Relaxed structures: P21/c ZrO2(110) on C2/c CaAl4O7(110)

2 cells of ZrO2(110) on 2 of CaAl4O7(110), with [001] along [001]; the film is strained by +4.1% and +2.3% in the plane and −2.0% along its normal. The learned potential PET-MAD placed the film on the substrate, for up to three pairs of terminations. DFT then relaxed up to 6 Å on each side of the interface, with the rest of the substrate held and the rest of the film rigid, and the same atoms of each slab alone.

The interface (48 Al, 12 Ca, 164 O and 40 Zr atoms), relaxed in r2SCAN+rVV10:
264
Lattice="5.441 0 0 1.7627 15.1487 0 0 0 51.84" pbc="T T F"
O 2.702 5.923 6.813
O 6.304 13.498 6.813
Al 4.141 5.222 7.294
Al 2.302 12.797 7.294
O 2.099 1.911 7.439
O 5.701 9.486 7.439
O 5.363 6.343 7.572
O 3.524 13.918 7.572
Ca 0.384 0.714 7.764
Ca 3.986 8.288 7.764
Al 1.546 6.052 8.125
Al 5.148 13.627 8.125
O 4.189 3.77 8.205
O 2.35 11.344 8.205
Al 2.567 2.975 8.652
Al 6.169 10.549 8.652
O 1.46 4.41 8.91
O 5.062 11.985 8.91
O 2.264 7.305 9.088
O 5.865 14.879 9.088
Al 5.374 3.699 9.569
Al 3.535 11.273 9.569
O 0.314 2.017 9.797
O 3.916 9.591 9.797
O 3.052 2.376 10.253
O 1.213 9.95 10.253
Al 3.607 0.711 10.424
Al 1.768 8.286 10.424
O 4.851 4.668 10.884
O 3.011 12.242 10.884
O 5.637 7.552 10.967
O 3.798 15.126 10.967
Al 0.885 1.298 11.291
Al 4.487 8.873 11.291
O 4.749 0.564 11.798
Al 5.534 5.973 11.797
O 2.91 8.138 11.798
Al 3.695 13.548 11.797
Ca 3.123 3.783 12.211
Ca 6.725 11.357 12.211
O 1.704 5.653 12.391
O 5.306 13.227 12.391
O 1.395 2.272 12.613
O 4.997 9.847 12.613
Al 2.81 6.856 13.043
Al 6.412 14.43 13.043
O 4.424 6.198 13.147
O 2.585 13.772 13.147
O 4.542 3.363 14.042
O 2.703 10.937 14.042
Al 0.715 2.705 14.146
Al 4.317 10.28 14.146
O 2.13 7.289 14.576
O 5.732 14.863 14.576
O 1.822 3.908 14.798
O 5.424 11.482 14.798
Ca 5.843 5.778 14.977
Ca 4.004 13.352 14.977
O 0.608 1.424 15.393
Al 3.436 3.602 15.389
O 4.21 8.998 15.393
Al 1.597 11.176 15.389
Al 4.481 0.691 15.9
Al 2.642 8.265 15.9
O 3.329 2.015 16.212
O 1.49 9.589 16.212
O 4.116 4.92 16.284
O 2.276 12.494 16.284
Al 1.76 1.302 16.747
Al 5.362 8.876 16.747
O 5.843 7.202 16.952
O 4.004 14.777 16.952
O 3.123 7.543 17.424
O 6.725 15.117 17.424
Al 3.604 5.869 17.629
Al 1.765 13.443 17.629
O 1.249 2.251 18.092
O 4.851 9.825 18.092
O 2.036 5.156 18.164
O 5.638 12.73 18.164
Al 0.884 6.48 18.476
Al 4.486 14.054 18.476
Al 1.929 3.569 18.987
O 4.756 5.747 18.983
Al 5.531 11.143 18.987
O 2.917 13.321 18.983
Ca 4.962 1.393 19.399
Ca 3.123 8.967 19.399
O 3.543 3.262 19.578
O 1.704 10.837 19.578
O 1.395 7.456 19.801
O 4.997 15.031 19.801
Al 4.649 4.465 20.23
Al 2.81 12.04 20.23
O 0.822 3.808 20.334
O 4.424 11.382 20.334
O 0.94 0.973 21.23
O 4.542 8.547 21.23
Al 2.554 0.315 21.334
Al 6.156 7.889 21.334
O 3.97 4.899 21.763
O 2.13 12.473 21.763
O 3.661 1.518 21.985
O 1.822 9.092 21.985
Ca 2.242 3.388 22.165
Ca 5.843 10.962 22.165
Al 5.278 1.224 22.572
O 6.095 6.59 22.56
Al 3.424 8.755 22.598
O 4.199 14.197 22.584
Al 4.492 5.837 23.098
Al 2.63 13.479 23.07
O 6.905 14.785 23.38
O 0.608 2.508 23.462
O 3.377 7.188 23.478
O 4.006 10.091 23.546
Al 5.362 14.028 23.921
Al 1.733 6.36 23.989
O 5.73 12.335 24.1
O 2.643 4.858 24.254
O 5.36 5.174 24.493
O 2.974 12.755 24.606
Al 5.601 3.464 24.825
Al 3.295 11.054 24.793
O 4.036 2.672 25.264
O 1.354 7.34 25.348
O 4.921 14.908 25.325
O 1.748 10.313 25.412
Al 6.006 11.641 25.683
Al 2.999 4.042 25.789
Al 3.799 1.142 26.122
O 1.385 3.315 26.104
Ca 4.637 6.846 26.242
O 4.348 11.147 26.235
Al 1.666 8.733 26.327
Ca 3.126 14.004 26.821
O 4.028 4.717 27.036
O 6.524 12.615 26.991
O 5.272 1.058 27.14
O 3.19 8.733 27.16
O 5.697 8.666 27.302
O 2.612 1.206 27.411
Al 1.183 2.187 27.46
Al 3.722 10.327 27.676
O 2.447 11.058 28.703
O 0.806 6.351 28.79
O 4.739 13.978 28.792
O 1.956 14.131 28.848
O 1.07 3.205 28.854
O 3.727 6.506 28.912
O 4.908 10.483 29.023
Zr 6.155 12.378 28.99
Zr 4.08 0.642 29.075
Zr 4.829 4.691 29.074
Zr 4.979 8.127 29.101
O 3.931 2.776 29.295
O 3.3 8.637 30.227
O 2.409 0.917 30.274
Zr 2.205 6.642 30.325
Zr 3.243 14.212 30.433
Zr 2.263 3.056 30.572
Zr 3.259 10.687 30.633
O 5.183 0.516 30.736
O 6.134 8.134 30.701
O 3.476 4.831 30.754
O 1.792 12.386 30.831
O 4.503 12.423 30.808
O 0.8 4.798 30.861
O 1.974 10.209 32.248
O 1.063 2.583 32.262
O 3.792 2.605 32.312
O 4.711 10.175 32.293
O 2.218 7.038 32.413
Zr 5.002 4.409 32.516
Zr 5.894 12.013 32.505
O 3.08 14.6 32.452
Zr 5.068 0.83 32.727
Zr 5.972 8.377 32.728
O 4.98 6.523 32.897
O 5.853 14.092 32.9
O 3.267 4.689 33.72
O 4.148 12.263 33.72
Zr 2.333 2.812 33.962
Zr 3.215 10.387 33.962
Zr 3.254 6.774 34.151
Zr 4.136 14.349 34.151
O 0.565 4.075 34.26
O 1.446 11.65 34.26
O 0.881 1.008 34.44
O 3.582 1.027 34.353
O 1.762 8.583 34.44
O 4.464 8.602 34.353
O 1.95 6.306 35.791
O 2.832 13.88 35.791
O 4.69 6.29 35.878
O 5.571 13.864 35.878
O 2.266 3.237 35.973
O 3.148 10.812 35.973
Zr 5.015 0.541 36.081
Zr 5.896 8.116 36.081
Zr 5.937 4.504 36.271
Zr 6.818 12.078 36.271
O 5.004 2.625 36.515
O 5.885 10.199 36.515
O 3.251 0.794 37.286
O 4.132 8.368 37.286
Zr 3.198 6.492 37.528
Zr 4.08 14.066 37.528
Zr 3.238 2.88 37.717
Zr 4.119 10.454 37.717
O 0.548 0.181 37.826
O 1.43 7.755 37.826
O 4.448 4.707 37.92
O 5.329 12.281 37.92
O 1.746 4.688 38.006
O 2.627 12.262 38.006
O 1.934 2.411 39.357
O 4.674 2.395 39.444
O 2.815 9.985 39.357
O 5.555 9.969 39.444
O 3.131 6.917 39.539
O 4.013 14.491 39.539
Zr 5.88 4.221 39.647
Zr 6.761 11.795 39.647
Zr 0.479 0.609 39.838
Zr 1.361 8.184 39.838
O 5.869 6.305 40.081
O 6.75 13.879 40.081
O 4.152 4.468 40.857
O 5.033 12.042 40.857
Zr 3.175 2.601 41.042
Zr 4.057 10.176 41.042
Zr 4.145 6.597 41.239
Zr 5.026 14.171 41.239
O 4.406 0.838 41.448
O 1.454 3.925 41.397
O 5.287 8.413 41.448
O 2.335 11.499 41.397
O 1.716 0.781 41.583
O 2.598 8.355 41.583
O 2.891 6.034 42.869
O 3.772 13.609 42.869
O 5.611 6.196 43.025
O 6.493 13.771 43.025
O 3.084 2.904 43.072
O 3.966 10.478 43.072
Zr 0.526 0.353 43.36
Zr 1.408 7.928 43.36
Zr 1.432 4.367 43.475
Zr 2.313 11.942 43.475
O 0.439 2.47 43.611
O 1.32 10.044 43.611
Zr 4.056 6.249 44.533
Zr 4.938 13.824 44.533
Zr 4.178 2.805 44.65
Zr 5.059 10.38 44.65
O 4.261 0.666 44.685
O 5.143 8.241 44.685
O 5.334 4.543 44.949
O 2.518 7.514 44.928
O 6.215 12.117 44.949
O 3.399 15.089 44.928
O 2.821 4.471 45.026
O 3.702 12.045 45.026

The strained slab of P21/c ZrO2(110) alone (80 O and 40 Zr atoms), relaxed in r2SCAN+rVV10:
120
Lattice="5.441 0 0 1.7627 15.1487 0 0 0 30.24" pbc="T T F"
O 0.864 6.51 7.001
O 1.745 14.085 7.001
O 1.168 3.466 7.111
O 3.784 6.456 7.076
O 2.049 11.04 7.111
O 4.665 14.03 7.076
O 3.982 2.743 7.329
O 4.863 10.317 7.329
Zr 4.069 0.62 7.371
Zr 4.95 8.194 7.371
Zr 5.079 4.744 7.484
Zr 5.961 12.318 7.484
O 2.393 0.946 8.439
O 3.274 8.52 8.439
Zr 2.259 6.623 8.548
Zr 3.14 14.198 8.548
Zr 2.288 3.058 8.668
Zr 3.169 10.632 8.668
O 5.184 0.524 8.942
O 6.066 8.098 8.942
O 3.544 4.792 8.991
O 4.425 12.366 8.991
O 0.817 4.954 9.153
O 1.698 12.528 9.153
O 1.096 2.635 10.437
O 1.978 10.209 10.437
O 3.846 2.582 10.568
O 2.244 7.06 10.624
O 4.727 10.156 10.568
O 3.125 14.634 10.624
Zr 4.995 4.401 10.779
Zr 5.876 11.975 10.779
Zr 5.081 0.821 10.971
Zr 5.962 8.395 10.971
O 4.988 6.522 11.155
O 5.869 14.097 11.155
O 3.268 4.687 11.941
O 4.15 12.261 11.941
Zr 2.334 2.81 12.183
Zr 3.216 10.384 12.183
Zr 3.255 6.772 12.372
Zr 4.137 14.347 12.372
O 0.566 4.074 12.481
O 1.447 11.648 12.481
O 3.584 1.025 12.574
O 4.465 8.6 12.574
O 0.882 1.006 12.661
O 1.763 8.581 12.661
O 1.951 6.303 14.012
O 2.833 13.878 14.012
O 4.691 6.288 14.099
O 5.572 13.862 14.099
O 2.268 3.235 14.194
O 3.149 10.81 14.194
Zr 5.016 0.539 14.302
Zr 5.898 8.114 14.302
Zr 5.938 4.502 14.492
Zr 6.819 12.076 14.492
O 5.005 2.623 14.736
O 5.887 10.197 14.736
O 3.252 0.792 15.507
O 4.133 8.367 15.507
Zr 3.2 6.49 15.749
Zr 4.081 14.064 15.749
Zr 3.239 2.878 15.938
Zr 4.12 10.452 15.938
O 0.55 0.179 16.047
O 1.431 7.753 16.047
O 4.449 4.705 16.141
O 5.33 12.279 16.141
O 1.747 4.686 16.227
O 2.629 12.26 16.227
O 1.935 2.409 17.578
O 2.817 9.983 17.578
O 4.675 2.393 17.665
O 5.556 9.967 17.665
O 3.133 6.915 17.76
O 4.014 14.489 17.76
Zr 5.881 4.219 17.868
Zr 6.763 11.793 17.868
Zr 0.481 0.607 18.058
Zr 1.362 8.182 18.058
O 5.87 6.303 18.302
O 6.752 13.877 18.302
O 4.153 4.466 19.078
O 5.035 12.04 19.078
Zr 3.177 2.599 19.263
Zr 4.058 10.174 19.263
Zr 4.146 6.595 19.46
Zr 5.027 14.169 19.46
O 1.455 3.923 19.618
O 2.337 11.497 19.618
O 4.407 0.836 19.669
O 5.289 8.411 19.669
O 1.717 0.779 19.804
O 2.599 8.353 19.804
O 2.892 6.032 21.09
O 3.774 13.607 21.09
O 5.613 6.194 21.246
O 6.494 13.769 21.246
O 3.085 2.902 21.293
O 3.967 10.476 21.293
Zr 0.528 0.351 21.581
Zr 1.409 7.926 21.581
Zr 1.433 4.365 21.696
Zr 2.314 11.94 21.696
O 0.44 2.468 21.831
O 1.321 10.043 21.831
Zr 4.058 6.247 22.754
Zr 4.939 13.822 22.754
O 4.263 0.664 22.906
Zr 4.179 2.803 22.871
O 5.144 8.239 22.906
Zr 5.06 10.378 22.871
O 2.519 7.512 23.149
O 3.401 15.087 23.149
O 2.822 4.469 23.247
O 5.335 4.541 23.17
O 3.704 12.043 23.247
O 6.217 12.115 23.17
